Relaxed point defects in LiCu4BeMg9Ga5Te20 (I-4)

Each is one defect in a periodic cell, named by the atoms that it adds and removes. Nearby atoms may have rearranged, and its site needn't be the most stable one. Unless it was free, the lattice is the bulk crystal's, which may come from another functional.

One Te vacancy (Be2Cu8Ga10Li2Mg18Te39, charge +2), relaxed in r2SCAN+rVV10:
79
Lattice="0 0 12.2902 13.8947 0 0 0 13.8947 0" pbc="T T T"
Cu 2.875 5.545 0.026
Cu 11.02 8.378 0.027
Te 4.94 6.351 1.296
Te 8.972 7.504 1.314
Te 7.516 11.885 1.425
Te 10.285 3.48 1.478
Te 0.883 4.79 1.529
Te 12.982 9.139 1.533
Te 3.557 10.413 1.464
Te 6.38 2.006 1.567
Te 11.946 13.205 1.604
Ga 4.22 8.311 2.884
Mg 8.313 9.69 2.932
Mg 5.531 4.228 2.988
Ga 9.65 5.54 2.962
Mg 13.831 6.995 3.043
Ga 12.415 11.136 3.14
Ga 6.922 13.806 3.089
Mg 11.012 1.395 3.161
Ga 1.157 3.255 3.578
Mg 2.99 11.447 3.952
Te 2.161 7.852 4.502
Te 6.15 9.008 4.521
Te 7.667 4.955 4.571
Te 11.704 6.055 4.552
Te 10.39 10.476 4.63
Te 8.902 0.503 4.72
Te 3.444 3.406 4.71
Te 4.852 13.38 4.674
Te 0.439 11.923 4.803
Te 13.21 2.003 4.857
Cu 1.486 9.876 5.99
Cu 12.429 4.125 6.115
Li 6.998 7.028 6.119
Mg 11.175 8.279 6.14
Cu 9.858 12.473 6.144
Be 13.889 0.006 6.227
Cu 4.075 1.411 6.223
Mg 8.247 2.776 6.156
Mg 2.766 5.714 6.192
Mg 5.736 11.205 6.176
Te 2.02 0.574 7.495
Te 11.85 13.349 7.509
Te 0.505 4.961 7.572
Te 13.45 8.986 7.552
Te 3.445 10.435 7.571
Te 6.032 2.17 7.724
Te 10.474 3.482 7.654
Te 4.976 6.247 7.71
Te 9.006 7.702 7.742
Te 7.935 11.711 7.706
Ga 11.114 1.425 9.137
Mg 1.333 2.781 9.073
Mg 12.521 11.118 9.085
Ga 2.746 12.471 9.068
Mg 6.992 13.854 9.148
Ga 13.882 6.97 9.199
Ga 5.521 4.247 9.287
Mg 9.705 5.567 9.346
Mg 4.194 8.345 9.326
Ga 8.4 9.684 9.332
Te 9.074 0.906 10.733
Te 13.14 2.034 10.716
Te 0.788 11.86 10.68
Te 4.824 12.89 10.662
Te 3.425 3.568 10.765
Te 11.883 6.454 10.831
Te 2.015 7.455 10.82
Te 10.448 10.367 10.803
Te 7.49 4.89 10.945
Te 6.401 8.968 10.938
Mg 4.717 1.429 11.821
Li 0.016 13.865 12.222
Cu 8.269 2.829 12.284
Mg 12.496 4.2 12.286
Be 6.969 6.934 12.256
Mg 1.318 9.683 12.288
Cu 5.587 10.998 12.285
Mg 9.77 12.612 12.276

One Li vacancy (Be2Cu8Ga10LiMg18Te40, charge -1), relaxed in r2SCAN+rVV10:
79
Lattice="0 0 12.2902 13.8947 0 0 0 13.8947 0" pbc="T T T"
Mg 4.116 1.285 0.041
Cu 2.842 5.518 0.031
Be 6.951 6.946 -0.001
Cu 11.053 8.376 0.029
Mg 9.784 12.604 0.041
Te 4.906 6.391 1.331
Te 8.99 7.504 1.331
Te 6.407 1.998 1.435
Te 7.491 11.895 1.435
Te 1.852 0.738 1.488
Te 10.367 3.459 1.486
Te 3.529 10.434 1.488
Te 12.048 13.158 1.487
Te 0.885 4.778 1.569
Te 13.009 9.119 1.57
Mg 5.558 4.176 2.944
Mg 8.336 9.715 2.945
Ga 9.712 5.519 2.962
Ga 4.18 8.373 2.964
Ga 6.948 -0.001 3.069
Mg 11.187 1.31 3.119
Ga 1.424 2.697 3.133
Mg -0.001 6.947 3.053
Ga 12.469 11.199 3.133
Mg 2.712 12.584 3.121
Te 7.701 4.917 4.543
Te 6.193 8.97 4.543
Te 3.469 3.396 4.634
Te 11.739 6.055 4.582
Te 2.155 7.836 4.584
Te 10.425 10.495 4.633
Te 8.988 0.517 4.659
Te 4.909 13.376 4.663
Te 13.332 2.031 4.8
Te 0.564 11.86 4.8
Mg 8.288 2.743 6.146
Cu 12.474 4.083 6.113
Mg 2.748 5.608 6.143
Li 6.951 6.944 6.144
Mg 11.151 8.284 6.141
Cu 1.42 9.808 6.113
Mg 5.61 11.147 6.145
Be 0.004 13.892 6.143
Cu 4.086 1.42 6.175
Cu 9.809 12.474 6.172
Te 2.033 0.563 7.488
Te 11.863 13.329 7.485
Te 0.517 4.909 7.625
Te 13.377 8.986 7.625
Te 6.057 2.158 7.704
Te 10.498 3.469 7.654
Te 4.923 6.194 7.745
Te 8.976 7.7 7.744
Te 3.397 10.426 7.652
Te 7.839 11.74 7.702
Mg 6.948 -0.001 9.231
Ga 11.197 1.421 9.153
Mg 1.31 2.709 9.166
Ga -0.001 6.947 9.217
Mg 12.585 11.184 9.166
Ga 2.695 12.47 9.155
Ga 5.52 4.182 9.325
Mg 9.718 5.557 9.343
Mg 4.179 8.338 9.342
Ga 8.373 9.713 9.322
Te 9.117 0.882 10.717
Te 4.778 13.008 10.716
Te 13.157 1.844 10.798
Te 3.458 3.528 10.8
Te 2 7.486 10.85
Te 10.434 10.362 10.796
Te 0.737 12.042 10.802
Te 11.896 6.403 10.852
Te 7.504 4.904 10.957
Te 6.391 8.988 10.955
Mg 12.61 4.11 12.243
Mg 1.288 9.776 12.245
Cu 8.378 2.839 12.257
Cu 5.518 11.052 12.258

One Mg vacancy (Be2Cu8Ga10Li2Mg17Te40, charge -2), relaxed in r2SCAN+rVV10:
79
Lattice="0 0 12.2902 13.8947 0 0 0 13.8947 0" pbc="T T T"
Cu 2.867 5.54 0.007
Cu 11.019 8.389 0.039
Mg 1.331 9.72 0.009
Mg 9.688 12.57 0.016
Li 0.048 13.882 0.012
Te 4.915 6.401 1.333
Te 8.955 7.551 1.356
Te 6.424 2.006 1.468
Te 10.346 3.48 1.483
Te 3.531 10.43 1.514
Te 7.457 11.888 1.471
Te 2.067 0.696 1.648
Te 0.909 4.781 1.554
Te 12.997 9.115 1.567
Te 11.889 13.155 1.591
Mg 5.56 4.196 2.935
Ga 9.672 5.552 2.961
Ga 4.296 8.396 3.027
Mg 0.019 6.953 3.076
Mg 8.19 9.704 3.06
Ga 6.848 13.873 3.143
Mg 11.118 1.385 3.195
Ga 1.437 2.738 3.167
Ga 12.477 11.148 3.198
Mg 2.907 12.503 3.325
Te 7.68 4.955 4.56
Te 11.727 6.056 4.566
Te 2.17 7.847 4.566
Te 8.961 0.511 4.685
Te 3.49 3.391 4.653
Te 6.068 9.186 4.687
Te 10.398 10.501 4.656
Te 13.336 2.035 4.801
Te 0.575 11.847 4.824
Te 5.065 13.19 4.872
Cu 4.107 1.322 6.077
Mg 8.247 2.743 6.132
Cu 12.464 4.092 6.113
Mg 2.775 5.644 6.128
Li 6.927 7.078 6.069
Mg 11.13 8.279 6.151
Cu 1.528 9.822 6.184
Be 0.008 13.885 6.152
Cu 9.706 12.442 6.262
Te 2.035 0.554 7.479
Te 3.598 10.529 7.484
Te 11.835 13.322 7.469
Te 10.478 3.469 7.646
Te 0.523 4.942 7.599
Te 13.404 8.975 7.584
Te 7.657 11.615 7.558
Te 6.033 2.147 7.696
Te 4.946 6.217 7.732
Te 8.969 7.698 7.752
Ga 2.779 12.383 9.05
Ga 11.124 1.386 9.118
Mg 1.39 2.742 9.083
Mg 12.504 11.133 9.104
Mg 6.951 13.77 9.098
Ga 0.016 6.975 9.219
Mg 4.182 8.464 9.222
Ga 5.541 4.194 9.29
Mg 9.705 5.573 9.333
Ga 8.336 9.797 9.258
Te 9.067 0.861 10.692
Te 13.141 2.006 10.696
Te 0.757 11.872 10.673
Te 4.785 13 10.701
Te 3.474 3.534 10.786
Te 11.887 6.44 10.844
Te 2.054 7.497 10.804
Te 10.413 10.367 10.787
Te 6.384 8.988 10.926
Te 7.51 4.907 10.956
Cu 8.361 2.828 12.246
Mg 4.203 1.298 12.278
Mg 12.582 4.189 12.289
Be 6.937 6.962 12.273
Cu 5.514 11.039 12.257

One Mg vacancy (Be2Cu8Ga10Li2Mg17Te40, charge -1, atomic moments summing to 0.7 μB), relaxed in r2SCAN+rVV10:
79
Lattice="0 0 12.2902 13.8947 0 0 0 13.8947 0" pbc="T T T"
Mg 12.587 4.184 0
Cu 2.872 5.542 0.016
Cu 11.018 8.39 0.034
Mg 1.331 9.72 0.005
Mg 9.685 12.577 0.014
Li 0.047 13.883 0.012
Te 4.919 6.411 1.341
Te 8.962 7.549 1.355
Te 6.419 2.002 1.466
Te 10.344 3.478 1.479
Te 3.533 10.445 1.514
Te 7.453 11.887 1.468
Te 2.062 0.702 1.645
Te 0.914 4.784 1.559
Te 12.998 9.116 1.561
Te 11.889 13.155 1.589
Mg 5.564 4.198 2.936
Ga 9.676 5.548 2.96
Ga 4.296 8.419 3.023
Mg 8.205 9.705 3.048
Mg 0.015 6.956 3.077
Ga 6.842 13.875 3.139
Mg 11.118 1.388 3.19
Ga 1.433 2.738 3.168
Ga 12.478 11.15 3.184
Mg 2.892 12.521 3.32
Te 7.682 4.963 4.557
Te 11.73 6.052 4.567
Te 2.189 7.845 4.57
Te 8.956 0.511 4.68
Te 3.493 3.38 4.651
Te 6.084 9.203 4.689
Te 10.412 10.494 4.651
Te 13.331 2.037 4.799
Te 0.575 11.848 4.821
Te 5.067 13.168 4.882
Cu 4.099 1.317 6.084
Mg 8.251 2.752 6.128
Cu 12.465 4.092 6.113
Mg 2.782 5.634 6.137
Li 6.937 7.084 6.073
Mg 11.145 8.276 6.15
Be 13.88 13.884 6.141
Cu 1.531 9.816 6.167
Cu 9.701 12.436 6.241
Te 2.02 0.541 7.468
Te 3.609 10.526 7.487
Te 11.816 13.32 7.473
Te 10.478 3.474 7.643
Te 0.523 4.942 7.597
Te 13.42 8.98 7.591
Te 7.677 11.615 7.583
Te 6.031 2.147 7.687
Te 4.954 6.222 7.731
Te 8.981 7.69 7.751
Ga 11.114 1.399 9.119
Mg 1.387 2.745 9.084
Mg 12.497 11.133 9.104
Ga 2.756 12.383 9.051
Mg 6.928 13.786 9.108
Ga 0.02 6.971 9.223
Mg 4.183 8.453 9.233
Ga 5.534 4.201 9.291
Mg 9.71 5.569 9.345
Ga 8.341 9.761 9.268
Te 9.057 0.864 10.689
Te 13.139 1.998 10.69
Te 0.749 11.87 10.674
Te 4.773 12.987 10.697
Te 3.475 3.538 10.79
Te 11.896 6.439 10.85
Te 2.058 7.494 10.809
Te 10.41 10.368 10.79
Te 6.385 8.989 10.934
Te 7.504 4.903 10.96
Cu 8.359 2.827 12.247
Mg 4.197 1.295 12.276
Be 6.939 6.965 12.28
Cu 5.515 11.04 12.257

One Be vacancy (BeCu8Ga10Li2Mg18Te40, charge -2), relaxed in r2SCAN+rVV10:
79
Lattice="0 0 12.2902 13.8947 0 0 0 13.8947 0" pbc="T T T"
Mg 4.165 1.306 0.016
Cu 8.369 2.866 0.003
Be 6.951 6.945 -0.001
Cu 5.528 11.025 0.003
Mg 9.734 12.585 0.016
Te 4.914 6.381 1.324
Te 8.983 7.511 1.323
Te 6.415 2.015 1.464
Te 10.372 3.458 1.509
Te 0.905 4.818 1.525
Te 12.991 9.078 1.519
Te 3.525 10.434 1.511
Te 7.484 11.877 1.465
Te 2.005 0.766 1.621
Te 11.895 13.128 1.621
Mg 5.54 4.181 2.967
Ga 9.712 5.534 2.96
Ga 4.182 8.358 2.961
Mg 8.358 9.709 2.967
Mg 0.002 6.95 3.051
Ga 6.944 13.892 3.093
Ga 1.322 2.792 3.191
Ga 12.572 11.099 3.188
Mg 11.237 1.396 3.254
Mg 2.66 12.496 3.253
Te 7.701 4.926 4.539
Te 6.197 8.959 4.537
Te 3.471 3.382 4.639
Te 11.721 6.095 4.574
Te 2.175 7.798 4.579
Te 10.425 10.507 4.639
Te 8.974 0.503 4.687
Te 4.917 13.386 4.693
Te 13.386 2.043 4.844
Te 0.508 11.845 4.838
Cu 12.468 4.091 6.045
Cu 1.427 9.804 6.049
Mg 8.314 2.756 6.142
Mg 2.765 5.582 6.144
Li 6.951 6.944 6.144
Mg 11.133 8.307 6.143
Mg 5.583 11.13 6.141
Cu 4.093 1.428 6.247
Cu 9.802 12.469 6.244
Te 2.047 0.509 7.449
Te 11.85 13.385 7.446
Te 10.51 3.469 7.648
Te 0.509 4.92 7.595
Te 13.386 8.976 7.594
Te 3.386 10.425 7.65
Te 6.099 2.176 7.712
Te 7.796 11.721 7.709
Te 4.934 6.197 7.75
Te 8.965 7.698 7.752
Mg 1.399 2.66 9.033
Mg 12.497 11.233 9.032
Ga 11.102 1.321 9.097
Ga 2.794 12.573 9.1
Mg 6.949 0 9.238
Ga -0.001 6.948 9.193
Ga 5.535 4.184 9.328
Mg 9.712 5.536 9.32
Mg 4.184 8.356 9.322
Ga 8.358 9.712 9.326
Te 13.131 1.997 10.665
Te 0.765 11.887 10.664
Te 9.081 0.903 10.766
Te 3.459 3.524 10.778
Te 11.879 6.407 10.823
Te 2.015 7.479 10.822
Te 10.436 10.368 10.776
Te 4.818 12.989 10.766
Te 7.514 4.911 10.965
Te 6.383 8.98 10.964
Mg 12.592 4.158 12.271
Cu 2.867 5.526 12.287
Cu 11.028 8.364 12.282
Mg 1.31 9.729 12.27
Li 0.005 13.889 12.288

One Be vacancy (BeCu8Ga10Li2Mg18Te40, charge -1, atomic moments summing to 0.7 μB), relaxed in r2SCAN+rVV10:
79
Lattice="0 0 12.2902 13.8947 0 0 0 13.8947 0" pbc="T T T"
Mg 4.162 1.306 0.016
Cu 8.371 2.866 0.005
Be 6.95 6.943 0.001
Cu 5.529 11.027 -0.001
Mg 9.738 12.589 0.014
Te 4.909 6.382 1.32
Te 8.986 7.507 1.322
Te 6.418 2.013 1.46
Te 10.372 3.46 1.507
Te 0.908 4.819 1.524
Te 12.989 9.103 1.531
Te 3.529 10.435 1.506
Te 7.487 11.88 1.459
Te 2 0.775 1.618
Te 11.895 13.155 1.626
Mg 5.543 4.184 2.96
Ga 9.704 5.531 2.957
Mg 13.887 6.954 3.044
Ga 4.187 8.363 2.959
Mg 8.354 9.706 2.962
Ga 6.958 0.003 3.084
Ga 1.326 2.799 3.186
Ga 12.538 11.134 3.188
Mg 2.687 12.513 3.233
Mg 11.23 1.417 3.264
Te 7.696 4.929 4.535
Te 6.2 8.955 4.536
Te 3.471 3.392 4.636
Te 11.721 6.081 4.567
Te 2.17 7.804 4.571
Te 8.983 0.506 4.694
Te 10.425 10.507 4.65
Te 4.938 13.383 4.687
Te 0.542 11.827 4.828
Te 13.406 2.028 4.854
Cu 12.465 4.081 6.042
Mg 8.3 2.76 6.137
Li 6.952 6.943 6.144
Mg 11.132 8.293 6.145
Cu 1.434 9.794 6.062
Mg 5.603 11.128 6.141
Cu 4.099 1.426 6.226
Mg 2.767 5.592 6.15
Cu 9.805 12.468 6.245
Te 11.862 13.39 7.444
Te 2.074 0.51 7.462
Te 10.504 3.472 7.644
Te 0.502 4.916 7.587
Te 13.382 8.974 7.597
Te 3.404 10.407 7.649
Te 6.086 2.165 7.716
Te 7.81 11.724 7.722
Te 4.937 6.196 7.751
Te 8.962 7.7 7.752
Mg 1.368 2.672 9.042
Mg 12.488 11.23 9.035
Ga 11.088 1.328 9.096
Ga 2.781 12.534 9.106
Ga 13.882 6.949 9.196
Mg 6.944 13.889 9.245
Ga 5.525 4.186 9.328
Mg 9.703 5.543 9.325
Mg 4.191 8.343 9.336
Ga 8.362 9.708 9.332
Te 13.117 1.989 10.664
Te 0.755 11.882 10.666
Te 9.078 0.905 10.766
Te 3.448 3.518 10.773
Te 11.878 6.41 10.83
Te 2.008 7.468 10.818
Te 10.439 10.367 10.782
Te 4.806 12.983 10.762
Te 7.507 4.903 10.965
Te 6.39 8.979 10.97
Mg 12.592 4.156 12.273
Cu 2.868 5.522 12.28
Cu 11.033 8.368 12.289
Mg 1.311 9.725 12.269
Li 0.006 13.89 12.285

One Ga vacancy (Be2Cu8Ga9Li2Mg18Te40, charge -3), loosely relaxed in r2SCAN+rVV10:
79
Lattice="0 0 12.2902 13.8947 0 0 0 13.8947 0" pbc="T T T"
Cu 2.866 5.626 0
Be 6.95 6.946 0.014
Te 6.421 2.012 1.441
Te 4.934 6.372 1.357
Te 8.962 7.521 1.357
Te 7.474 11.882 1.443
Te 10.368 3.482 1.504
Te 0.892 4.8 1.525
Te 12.997 9.101 1.529
Te 3.524 10.415 1.506
Te 2.035 0.764 1.585
Te 11.868 13.133 1.574
Mg 5.568 4.189 2.969
Ga 9.73 5.559 2.99
Ga 4.151 8.332 2.988
Mg 8.326 9.702 2.972
Ga 6.945 0 3.071
Mg 13.891 6.948 3.072
Mg 11.138 1.378 3.166
Ga 1.384 2.791 3.151
Ga 12.505 11.111 3.152
Mg 2.757 12.514 3.175
Te 3.468 3.417 4.632
Te 7.707 4.913 4.564
Te 11.739 6.05 4.613
Te 2.146 7.839 4.618
Te 6.179 8.974 4.557
Te 10.428 10.472 4.637
Te 8.959 0.524 4.696
Te 4.934 13.366 4.701
Te 13.319 2.009 4.781
Te 0.573 11.877 4.788
Cu 12.572 4.076 6.139
Be 0.004 13.892 6.129
Cu 4.075 1.436 6.171
Mg 8.288 2.766 6.195
Mg 2.632 5.564 6.226
Li 6.948 6.948 6.158
Mg 11.27 8.325 6.232
Cu 1.315 9.813 6.152
Mg 5.609 11.121 6.194
Cu 9.819 12.458 6.17
Te 2.028 0.561 7.489
Te 11.867 13.334 7.486
Te 10.506 3.507 7.649
Te 3.388 10.386 7.649
Te 6.041 2.175 7.721
Te 0.458 5.037 7.668
Te 4.909 6.216 7.725
Te 8.984 7.683 7.725
Te 13.437 8.849 7.687
Te 7.852 11.724 7.72
Mg 1.325 2.876 8.979
Mg 12.567 11.018 8.982
Ga 11.182 1.445 9.105
Ga 2.709 12.446 9.106
Mg 6.946 0 9.215
Ga 5.499 4.239 9.327
Ga 8.389 9.659 9.326
Mg 9.824 5.623 9.449
Mg 4.07 8.272 9.453
Te 9.118 0.904 10.712
Te 13.159 2.04 10.704
Te 11.989 6.491 10.749
Te 0.731 11.854 10.707
Te 4.773 12.988 10.71
Te 3.439 3.558 10.782
Te 1.906 7.404 10.757
Te 10.451 10.336 10.782
Te 7.51 4.921 10.945
Te 6.384 8.975 10.946
Mg 4.178 1.338 12.236
Mg 12.514 4.322 12.2
Mg 1.378 9.574 12.205
Mg 9.716 12.554 12.237
Li 0.007 0.003 12.271
Cu 8.383 2.872 12.262
Cu 11.026 8.264 12.283
Cu 5.508 11.022 12.263

One Ga vacancy (Be2Cu8Ga9Li2Mg18Te40, charge -2, atomic moments summing to 0.7 μB), relaxed in r2SCAN+rVV10:
79
Lattice="0 0 12.2902 13.8947 0 0 0 13.8947 0" pbc="T T T"
Te 4.915 6.388 1.336
Te 8.96 7.51 1.347
Te 6.424 2.013 1.443
Te 7.471 11.879 1.443
Te 10.368 3.478 1.507
Te 0.887 4.795 1.543
Te 12.981 9.102 1.537
Te 3.505 10.403 1.476
Te 2.024 0.763 1.586
Te 11.871 13.148 1.588
Mg 5.557 4.189 2.956
Ga 9.714 5.547 2.985
Ga 4.149 8.35 2.984
Mg 8.332 9.701 2.967
Ga 6.946 -0.001 3.071
Mg 13.891 6.955 3.073
Mg 11.14 1.389 3.19
Ga 1.408 2.785 3.157
Ga 12.493 11.125 3.159
Mg 2.754 12.506 3.166
Te 6.18 8.97 4.546
Te 3.471 3.424 4.646
Te 7.694 4.925 4.554
Te 11.733 6.064 4.607
Te 2.144 7.855 4.612
Te 10.428 10.469 4.645
Te 8.958 0.523 4.702
Te 4.929 13.365 4.693
Te 13.344 2.036 4.81
Te 0.568 11.885 4.789
Be 0.005 0.002 6.144
Cu 12.531 4.09 6.147
Cu 4.079 1.431 6.168
Mg 8.281 2.772 6.182
Mg 2.652 5.593 6.21
Li 6.952 6.955 6.158
Mg 11.275 8.33 6.241
Cu 1.308 9.82 6.152
Mg 5.614 11.123 6.184
Cu 9.819 12.457 6.17
Te 2.033 0.567 7.491
Te 11.867 13.329 7.486
Te 3.383 10.402 7.638
Te 6.043 2.172 7.716
Te 10.496 3.507 7.67
Te 0.467 5.02 7.665
Te 4.915 6.21 7.722
Te 8.992 7.688 7.728
Te 13.462 8.829 7.7
Te 7.853 11.725 7.716
Mg 1.333 2.852 9.017
Mg 12.561 11.011 8.979
Ga 11.177 1.429 9.113
Ga 2.716 12.457 9.112
Mg 6.948 -0.001 9.215
Ga 5.52 4.231 9.319
Ga 8.379 9.667 9.321
Mg 4.081 8.285 9.401
Mg 9.834 5.643 9.453
Te 9.118 0.903 10.715
Te 13.154 2.035 10.71
Te 0.724 11.856 10.694
Te 4.777 12.986 10.713
Te 3.46 3.539 10.78
Te 12.033 6.49 10.757
Te 1.925 7.371 10.763
Te 10.447 10.33 10.778
Te 7.522 4.92 10.942
Te 6.371 8.974 10.94
Mg 12.519 4.307 12.215
Mg 1.325 9.585 12.196
Mg 9.72 12.556 12.246
Mg 4.184 1.322 12.252
Cu 8.383 2.871 12.263
Cu 2.862 5.584 12.289
Be 6.944 6.944 12.286
Cu 11.027 8.262 12.273
Cu 5.509 11.022 12.264
Li 0.003 13.893 12.271

One interstitial Te atom (Be2Cu8Ga10Li2Mg18Te41, charge -2), loosely relaxed in r2SCAN+rVV10:
81
Lattice="0 0 12.2902 13.8947 0 0 0 13.8947 0" pbc="T T T"
Li 13.885 0.067 0.002
Mg 12.62 4.025 0.016
Be 6.898 6.967 0.125
Cu 11.014 8.334 0.082
Cu 8.202 3.112 0.382
Te 4.823 6.321 1.317
Te 3.472 10.43 1.324
Te 8.957 7.569 1.431
Te 2.07 0.811 1.531
Te 0.903 4.815 1.536
Te 7.466 11.912 1.454
Te 11.839 13.116 1.533
Te 6.253 2.108 1.649
Te 10.366 3.63 1.622
Te 12.999 9.099 1.568
Ga 4.041 8.35 2.815
Mg 8.285 9.779 3.044
Mg 2.905 12.546 3.036
Ga 6.996 0.031 3.069
Mg 11.222 1.409 3.115
Ga 1.525 2.83 3.126
Mg 5.587 4.335 3.127
Ga 9.72 5.655 3.117
Mg 13.832 6.931 3.076
Ga 12.49 11.157 3.152
Te 5.979 8.97 4.376
Te 9.014 0.685 4.592
Te 2.09 7.84 4.55
Te 0.741 11.83 4.61
Te 13.473 2.058 4.702
Te 3.493 3.484 4.733
Te 7.69 5.173 4.696
Te 11.759 6.108 4.711
Te 10.448 10.552 4.694
Te 4.978 13.423 4.7
Be 0.415 0.021 5.901
Cu 10.273 12.799 5.932
Mg 8.339 2.901 6.123
Cu 12.535 4.03 6.11
Cu 1.301 9.792 6.082
Mg 5.323 11.075 6.08
Cu 4.295 1.523 6.197
Mg 2.774 5.721 6.202
Mg 10.988 8.283 6.286
Li 7.118 7.436 6.37
Te 7.607 10.274 7.228
Te 12.425 13.414 7.187
Te 2.238 0.647 7.436
Te 10.583 3.29 7.642
Te 0.531 4.958 7.621
Te 13.281 9.006 7.627
Te 5.005 6.311 7.723
Te 3.225 10.403 7.687
Te 6.181 2.297 7.752
Te 9.219 7.135 8.059
Te 9.172 12.907 8.249
Ga 10.774 1.009 8.994
Mg 12.315 11.291 8.962
Mg 1.234 2.691 9.102
Ga 2.691 12.532 9.105
Ga 13.83 6.969 9.223
Ga 5.531 4.302 9.329
Mg 7.072 0.268 9.427
Mg 4.232 8.394 9.354
Ga 8.429 9.233 9.424
Mg 9.888 5.043 9.66
Te 12.954 1.903 10.599
Te 0.636 11.948 10.632
Te 4.823 13.002 10.639
Te 3.422 3.536 10.701
Te 2.002 7.5 10.786
Te 10.419 10.271 10.83
Te 11.964 6.354 10.992
Te 7.441 4.965 11.083
Te 6.38 8.939 11.066
Te 8.983 1.23 11.185
Mg 9.63 12.632 12.146
Mg 4.24 1.353 12.203
Cu 2.808 5.512 12.221
Mg 1.208 9.75 12.178
Cu 5.54 11.088 12.24

One interstitial Te atom (Be2Cu8Ga10Li2Mg18Te41, charge -1, atomic moments summing to 0.6 μB), loosely relaxed in r2SCAN+rVV10:
81
Lattice="0 0 12.2902 13.8947 0 0 0 13.8947 0" pbc="T T T"
Li 13.873 0.063 0.007
Cu 11.008 8.354 0.039
Be 6.916 6.984 0.096
Cu 8.208 3.148 0.357
Te 4.863 6.343 1.327
Te 8.97 7.566 1.406
Te 3.529 10.404 1.409
Te 7.484 11.887 1.442
Te 12.993 9.096 1.539
Te 11.828 13.112 1.513
Te 2.029 0.787 1.569
Te 6.282 2.044 1.574
Te 10.382 3.613 1.596
Te 0.887 4.806 1.551
Ga 4.124 8.328 2.899
Mg 5.567 4.262 3.046
Mg 8.33 9.767 3.029
Mg 11.205 1.395 3.105
Ga 1.472 2.808 3.148
Ga 9.738 5.645 3.08
Mg 13.857 6.95 3.069
Ga 12.521 11.158 3.115
Mg 2.889 12.535 3.082
Ga 6.994 13.89 3.06
Te 6.082 8.96 4.47
Te 9.007 0.632 4.6
Te 7.701 5.024 4.603
Te 2.12 7.846 4.559
Te 13.42 2.039 4.739
Te 3.48 3.471 4.698
Te 11.767 6.104 4.682
Te 10.493 10.546 4.657
Te 0.709 11.835 4.653
Te 4.983 13.425 4.706
Be 0.322 0.005 5.966
Cu 10.159 12.732 6.016
Mg 8.32 2.821 6.147
Cu 12.52 4.05 6.102
Cu 1.354 9.798 6.088
Mg 5.37 11.097 6.101
Cu 4.232 1.516 6.184
Mg 2.76 5.696 6.181
Li 7.037 7.097 6.205
Mg 11.04 8.291 6.24
Te 7.789 10.653 7.246
Te 12.326 13.326 7.27
Te 2.198 0.623 7.442
Te 10.571 3.327 7.624
Te 0.53 4.938 7.611
Te 13.335 8.964 7.61
Te 6.108 2.34 7.742
Te 4.946 6.332 7.739
Te 3.273 10.409 7.696
Te 9.116 7.228 7.911
Te 9.014 13.054 8.377
Ga 10.916 1.104 9.019
Mg 12.472 11.183 9.041
Mg 1.293 2.711 9.1
Ga 2.707 12.53 9.114
Ga 13.855 6.941 9.22
Ga 5.497 4.334 9.334
Mg 4.179 8.389 9.396
Ga 8.402 9.284 9.365
Mg 6.944 0.432 9.534
Mg 9.832 5.162 9.548
Te 13.024 1.929 10.606
Te 3.426 3.553 10.744
Te 0.703 11.933 10.695
Te 4.799 12.998 10.684
Te 1.985 7.478 10.828
Te 10.408 10.282 10.768
Te 11.92 6.375 10.925
Te 7.446 4.986 11.046
Te 6.377 8.959 11.029
Te 9.054 1.257 11.165
Mg 9.626 12.621 12.115
Mg 4.17 1.334 12.233
Mg 1.271 9.733 12.244
Mg 12.612 4.073 12.271
Cu 2.82 5.517 12.282
Cu 5.542 11.072 12.257

One interstitial Mg atom (Be2Cu8Ga10Li2Mg19Te40, charge +1, atomic moments summing to 0.6 μB), loosely relaxed in r2SCAN+rVV10:
81
Lattice="0 0 12.2902 13.8947 0 0 0 13.8947 0" pbc="T T T"
Cu 8.443 2.844 0.019
Mg 12.574 4.188 0.023
Cu 11.008 8.415 0.038
Mg 4.207 1.182 0.108
Be 7.025 6.97 0.052
Mg 1.268 9.891 0.112
Te 4.907 6.393 1.273
Te 6.452 2.025 1.441
Te 9.013 7.562 1.406
Te 7.466 11.907 1.431
Te 0.897 4.808 1.549
Te 3.566 10.46 1.475
Te 1.972 0.722 1.618
Te 10.394 3.474 1.552
Te 12.967 9.143 1.564
Te 11.882 13.152 1.59
Mg 5.569 4.201 2.919
Ga 4.193 8.366 2.914
Ga 9.698 5.539 2.997
Mg 13.857 6.963 3.024
Mg 8.316 9.758 2.968
Ga 6.963 0.013 3.063
Ga 1.419 2.766 3.148
Mg 11.162 1.378 3.207
Ga 12.438 11.161 3.182
Mg 2.746 12.494 3.212
Te 2.115 7.907 4.481
Te 6.168 8.961 4.516
Te 3.479 3.415 4.625
Te 7.68 4.932 4.553
Te 11.755 6.06 4.592
Te 4.933 13.361 4.648
Te 8.983 0.502 4.671
Te 10.401 10.495 4.665
Te 13.369 2.046 4.809
Te 0.527 11.861 4.805
Mg 2.728 5.699 5.962
Cu 4.088 1.408 6.109
Mg 8.282 2.735 6.115
Cu 12.413 4.049 6.062
Li 6.926 6.968 6.109
Mg 11.082 8.255 6.13
Cu 1.426 9.819 6.077
Mg 5.645 11.146 6.112
Be 13.887 13.891 6.129
Cu 9.801 12.473 6.182
Te 2.035 0.559 7.418
Te 13.363 8.99 7.542
Te 11.848 13.36 7.46
Te 6.078 2.058 7.597
Te 10.487 3.496 7.641
Te 3.393 10.469 7.59
Te 0.536 4.968 7.669
Te 4.801 6.342 7.7
Te 8.927 7.677 7.74
Te 7.847 11.715 7.69
Ga 11.077 1.406 9.105
Mg 1.26 2.567 9.132
Mg 12.477 11.165 9.064
Ga 2.752 12.512 9.078
Ga 13.771 7.071 9.23
Mg 6.951 13.884 9.161
Mg 2.772 5.498 9.308
Mg 9.722 5.577 9.345
Mg 4.249 8.539 9.345
Ga 8.366 9.706 9.302
Ga 5.728 4.115 9.355
Te 0.737 11.902 10.635
Te 9.068 0.899 10.719
Te 13.041 1.992 10.726
Te 4.784 13.004 10.679
Te 3.354 3.356 10.844
Te 10.426 10.369 10.773
Te 11.88 6.461 10.873
Te 1.96 7.609 10.865
Te 6.433 8.998 10.987
Te 7.698 4.974 11.104
Cu 2.837 5.517 12.238
Cu 5.533 11.072 12.225
Mg 9.711 12.592 12.273
Li 13.886 13.882 12.275
